Relaxed structures: R-3 MgTiO3(01-12) on R-3m SnSb2Te4(0001)

3 cells of MgTiO3(01-12) on 5 of SnSb2Te4(0001), with [20-2-1] along [10-10]; the film is strained by +3.7% and −4.9% in the plane and +0.6% along its normal. The learned potential PET-MAD placed the film on the substrate, for up to three pairs of terminations. DFT then relaxed up to 6 Å on each side of the interface, with the rest of the substrate held and the rest of the film rigid, and the same atoms of each slab alone.

The interface (30 Mg, 90 O, 20 Sb, 10 Sn, 40 Te and 30 Ti atoms), relaxed in r2SCAN+rVV10:
220
Lattice="0 7.5049 0 -10.8323 -3.7524 0 0 0 60.48" pbc="T T F"
Te -8.664 -2.498 7.826
Te -10.831 1.255 7.826
Te -6.498 1.255 7.826
Te -2.165 1.255 7.826
Te -4.331 5.007 7.826
Sb -10.828 -3.746 9.491
Sb -8.662 0.007 9.491
Sb -4.329 0.007 9.491
Sb -6.495 3.759 9.491
Sb -2.162 3.759 9.491
Te -6.501 -1.249 11.474
Te -8.668 2.504 11.474
Te -4.335 2.504 11.474
Te -0.002 2.504 11.474
Te -2.168 6.256 11.474
Sn -8.666 -2.502 13.348
Sn -6.499 1.251 13.348
Sn -2.167 1.251 13.348
Sn -4.333 5.003 13.348
Sn 0 5.003 13.348
Te -8.666 0 15.228
Te -4.333 0 15.228
Te 0 0 15.228
Te -6.499 3.752 15.228
Te -2.167 3.752 15.228
Sb -6.499 -1.251 17.203
Sb -8.666 2.502 17.203
Sb -4.333 2.502 17.203
Sb 0 2.502 17.203
Sb -2.167 6.254 17.203
Te -8.666 -2.502 18.861
Te -6.499 1.251 18.861
Te -2.167 1.251 18.861
Te -4.333 5.003 18.861
Te 0 5.003 18.861
Te -8.666 0 21.937
Te -4.333 0 21.937
Te 0 0 21.937
Te -6.499 3.752 21.937
Te -2.167 3.752 21.937
Sb -6.499 -1.251 23.595
Sb -8.666 2.502 23.595
Sb -4.333 2.502 23.595
Sb 0 2.502 23.595
Sb -2.167 6.254 23.595
Te -8.666 -2.502 25.57
Te -6.499 1.251 25.57
Te -2.167 1.251 25.57
Te -4.333 5.003 25.57
Te 0 5.003 25.57
Sn -8.666 0 27.451
Sn -4.333 0 27.451
Sn 0 0 27.451
Sn -6.499 3.752 27.451
Sn -2.167 3.752 27.451
Te -6.478 -1.261 29.311
Te -8.693 2.47 29.315
Te -4.312 2.513 29.341
Te -0.035 2.508 29.304
Te -2.152 6.255 29.368
Sb -8.647 -2.492 31.258
Sb -10.816 1.243 31.288
Sb -6.551 1.224 31.29
Sb -4.321 4.994 31.314
Sb -2.19 1.266 31.376
Te -8.602 -0.077 32.94
Te -10.777 3.738 32.944
Te -6.564 3.769 32.876
Te -4.39 0.035 32.961
Te -2.192 3.749 33.024
O -10.01 -1.347 35.534
O -1.65 1.269 35.645
O -6.36 2.344 35.573
O -2.752 6.132 35.561
O -8.869 1.287 35.686
O -5.232 5.007 35.651
Mg -3.434 0.492 35.934
Mg -7.02 4.227 35.947
Ti -10.783 -2.899 36.029
Mg -10.654 0.504 35.976
Ti -7.17 0.835 36.116
Ti -3.531 4.594 36.064
O -7.306 -1.141 36.546
O -3.691 2.611 36.553
O -0.093 6.376 36.573
O -5.218 0.263 36.733
O -8.832 4.036 36.674
O -1.607 4.026 36.728
Ti -5.587 -1.393 37.424
Ti -9.218 2.397 37.417
Ti -1.984 2.365 37.426
Mg -9.037 -1.416 37.482
Mg -5.407 2.345 37.5
Mg -1.816 6.11 37.504
O -7.422 1.535 37.817
O -0.195 1.528 37.779
O -3.806 5.278 37.798
O -9.922 0.415 37.936
O -2.707 0.42 37.931
O -6.32 4.163 37.928
O -6.077 -1.031 39.178
O -9.69 2.734 39.181
O -2.467 2.725 39.182
O -8.579 -2.143 39.332
O -4.97 1.609 39.342
O -1.358 5.363 39.34
Mg -10.479 -2.893 39.617
Ti -10.488 0.838 39.631
Mg -6.863 0.849 39.631
Ti -3.269 0.836 39.635
Ti -6.881 4.588 39.632
Mg -3.251 4.603 39.625
O -10.716 -0.864 40.364
O -3.495 -0.864 40.365
O -7.106 2.891 40.369
O -8.634 0.542 40.471
O -1.413 0.541 40.467
O -5.023 4.292 40.466
Ti -8.844 -1.171 41.191
Mg -5.247 -1.163 41.219
Mg -8.858 2.589 41.219
Ti -5.233 2.581 41.191
Mg -1.636 2.589 41.219
Ti -1.622 6.334 41.191
O -7.149 -1.921 41.489
O -10.759 1.832 41.489
O -3.538 1.832 41.489
O -9.673 -3.036 41.611
O -6.062 0.716 41.611
O -2.451 4.468 41.611
O -9.397 -0.768 42.927
O -5.787 2.985 42.927
O -2.176 6.737 42.927
O -8.314 1.87 43.051
O -1.092 1.87 43.051
O -4.703 5.622 43.051
Ti -10.228 -2.634 43.347
Mg -10.214 1.11 43.321
Ti -6.617 1.119 43.347
Mg -2.993 1.11 43.321
Mg -6.604 4.862 43.321
Ti -3.006 4.871 43.347
O -6.837 -0.597 44.075
O -10.448 3.156 44.075
O -3.227 3.156 44.075
O -4.759 0.812 44.178
O -8.37 4.564 44.178
O -1.149 4.564 44.178
Mg -8.602 -0.897 44.934
Ti -4.977 -0.905 44.906
Ti -8.588 2.847 44.906
Ti -1.366 2.847 44.906
Mg -4.991 2.855 44.934
Mg -1.38 6.608 44.934
O -10.503 -1.654 45.203
O -6.893 2.098 45.203
O -3.282 5.85 45.203
O -9.417 0.982 45.325
O -2.195 0.982 45.325
O -5.806 4.735 45.325
O -5.53 -0.502 46.642
O -9.141 3.251 46.642
O -1.919 3.251 46.642
O -8.057 -1.616 46.766
O -4.447 2.136 46.766
O -0.836 5.889 46.766
Mg -9.958 -2.376 47.035
Mg -6.347 1.376 47.035
Mg -2.737 5.129 47.035
Ti -9.972 1.385 47.062
Ti -2.75 1.385 47.062
Ti -6.361 5.137 47.062
O -10.192 -0.33 47.789
O -2.97 -0.33 47.789
O -6.581 3.422 47.789
O -8.105 1.077 47.881
O -0.884 1.077 47.881
O -4.495 4.829 47.881
Ti -8.329 -0.624 48.617
Mg -4.736 -0.641 48.623
Mg -8.347 3.111 48.623
Ti -4.719 3.129 48.617
Mg -1.126 3.111 48.623
Ti -1.108 6.881 48.617
O -6.628 -1.393 48.911
O -10.238 2.359 48.911
O -3.017 2.359 48.911
O -9.129 -2.514 49.072
O -5.518 1.238 49.072
O -1.907 4.99 49.072
O -8.88 -0.199 50.315
O -1.658 -0.199 50.315
O -5.269 3.553 50.315
O -4.172 -1.306 50.448
O -7.783 2.446 50.448
O -0.561 2.446 50.448
Ti -9.6 -2.149 50.831
Mg -6.174 -2.124 50.755
Mg -9.785 1.629 50.755
Ti -5.989 1.603 50.831
Mg -2.563 1.629 50.755
Ti -2.378 5.356 50.831
O -6.372 -0.043 51.563
O -9.983 3.709 51.563
O -2.762 3.709 51.563
O -7.903 -2.379 51.696
O -4.292 1.374 51.696
O -0.681 5.126 51.696
Ti -4.428 -0.632 52.166
Ti -8.039 3.12 52.166
Ti -0.817 3.12 52.166
Mg -8.177 -0.256 52.291
Mg -0.956 -0.256 52.291
Mg -4.566 3.497 52.291
O -9.955 -1.027 52.595
O -6.344 2.725 52.595
O -2.733 6.478 52.595
O -8.803 1.597 52.694
O -1.581 1.597 52.694
O -5.192 5.349 52.694

The strained slab of R-3 MgTiO3(01-12) alone (30 Mg, 90 O and 30 Ti atoms), relaxed in r2SCAN+rVV10:
150
Lattice="0 7.5049 0 -10.8323 -3.7524 0 0 0 30.24" pbc="T T F"
O -9.994 -1.397 6.549
O -6.383 2.356 6.549
O -2.773 6.108 6.549
O -8.864 1.241 6.65
O -1.642 1.241 6.65
O -5.253 4.994 6.65
Mg -10.635 0.457 6.943
Mg -3.413 0.457 6.943
Mg -7.024 4.209 6.943
Ti -10.78 -2.914 7.075
Ti -7.17 0.838 7.075
Ti -3.559 4.591 7.075
O -7.306 -1.156 7.542
O -3.695 2.597 7.542
O -0.085 6.349 7.542
O -5.216 0.253 7.686
O -8.827 4.005 7.686
O -1.605 4.005 7.686
Ti -5.605 -1.393 8.406
Ti -9.215 2.359 8.406
Ti -1.994 2.359 8.406
Mg -9.028 -1.423 8.481
Mg -5.417 2.33 8.481
Mg -1.806 6.082 8.481
O -7.422 1.517 8.796
O -0.201 1.517 8.796
O -3.811 5.269 8.796
O -9.928 0.399 8.926
O -2.706 0.399 8.926
O -6.317 4.151 8.926
O -6.077 -1.036 10.168
O -9.688 2.717 10.168
O -2.466 2.717 10.168
O -8.578 -2.154 10.328
O -4.967 1.599 10.328
O -1.357 5.351 10.328
Mg -10.473 -2.909 10.618
Ti -10.488 0.826 10.623
Mg -6.862 0.843 10.618
Ti -3.266 0.826 10.623
Ti -6.877 4.578 10.623
Mg -3.251 4.595 10.618
O -10.713 -0.873 11.361
O -3.492 -0.873 11.361
O -7.103 2.88 11.361
O -8.631 0.532 11.462
O -1.41 0.532 11.462
O -5.021 4.285 11.462
Ti -8.841 -1.18 12.181
Mg -5.244 -1.172 12.21
Mg -8.855 2.58 12.21
Ti -5.23 2.572 12.181
Mg -1.633 2.58 12.21
Ti -1.619 6.325 12.181
O -7.146 -1.929 12.479
O -10.756 1.823 12.479
O -3.535 1.823 12.479
O -9.67 -3.045 12.601
O -6.059 0.707 12.601
O -2.448 4.46 12.601
O -9.394 -0.777 13.917
O -5.783 2.976 13.917
O -2.172 6.728 13.917
O -8.31 1.861 14.042
O -1.089 1.861 14.042
O -4.7 5.614 14.042
Ti -10.225 -2.643 14.337
Mg -10.211 1.101 14.311
Ti -6.614 1.11 14.337
Mg -2.99 1.101 14.311
Mg -6.6 4.854 14.311
Ti -3.003 4.862 14.337
O -6.834 -0.605 15.065
O -10.445 3.147 15.065
O -3.223 3.147 15.065
O -4.756 0.803 15.168
O -8.367 4.555 15.168
O -1.145 4.555 15.168
Mg -8.598 -0.906 15.924
Ti -4.974 -0.914 15.896
Ti -8.585 2.839 15.896
Mg -4.988 2.847 15.924
Ti -1.363 2.839 15.896
Mg -1.377 6.599 15.924
O -10.5 -1.663 16.193
O -6.889 2.089 16.193
O -3.279 5.842 16.193
O -9.414 0.974 16.316
O -2.192 0.974 16.316
O -5.803 4.726 16.316
O -5.527 -0.51 17.632
O -9.138 3.242 17.632
O -1.916 3.242 17.632
O -8.054 -1.625 17.756
O -4.444 2.128 17.756
O -0.833 5.88 17.756
Mg -9.955 -2.385 18.025
Mg -6.344 1.367 18.025
Mg -2.733 5.12 18.025
Ti -9.968 1.376 18.052
Ti -2.747 1.376 18.052
Ti -6.358 5.129 18.052
O -10.189 -0.339 18.779
O -2.967 -0.339 18.779
O -6.578 3.413 18.779
O -8.102 1.068 18.871
O -0.88 1.068 18.871
O -4.491 4.821 18.871
Ti -8.326 -0.633 19.607
Mg -4.733 -0.65 19.613
Mg -8.344 3.103 19.613
Ti -4.715 3.12 19.607
Mg -1.122 3.103 19.613
Ti -1.105 6.872 19.607
O -6.624 -1.402 19.901
O -10.235 2.351 19.901
O -3.014 2.351 19.901
O -9.126 -2.523 20.062
O -5.515 1.229 20.062
O -1.904 4.982 20.062
O -8.876 -0.208 21.305
O -1.655 -0.208 21.305
O -5.266 3.545 21.305
O -4.169 -1.315 21.438
O -7.78 2.437 21.438
O -0.558 2.437 21.438
Mg -6.171 -2.132 21.745
Mg -9.782 1.62 21.745
Mg -2.56 1.62 21.745
Ti -9.597 -2.158 21.821
Ti -5.986 1.594 21.821
Ti -2.375 5.347 21.821
O -6.369 -0.052 22.553
O -9.98 3.7 22.553
O -2.758 3.7 22.553
O -7.899 -2.388 22.686
O -4.288 1.365 22.686
O -0.678 5.117 22.686
Ti -4.425 -0.641 23.156
Ti -8.036 3.111 23.156
Ti -0.814 3.111 23.156
Mg -8.174 -0.264 23.281
Mg -0.952 -0.264 23.281
Mg -4.563 3.488 23.281
O -9.952 -1.036 23.585
O -6.341 2.717 23.585
O -2.73 6.469 23.585
O -8.799 1.588 23.684
O -1.578 1.588 23.684
O -5.189 5.341 23.684
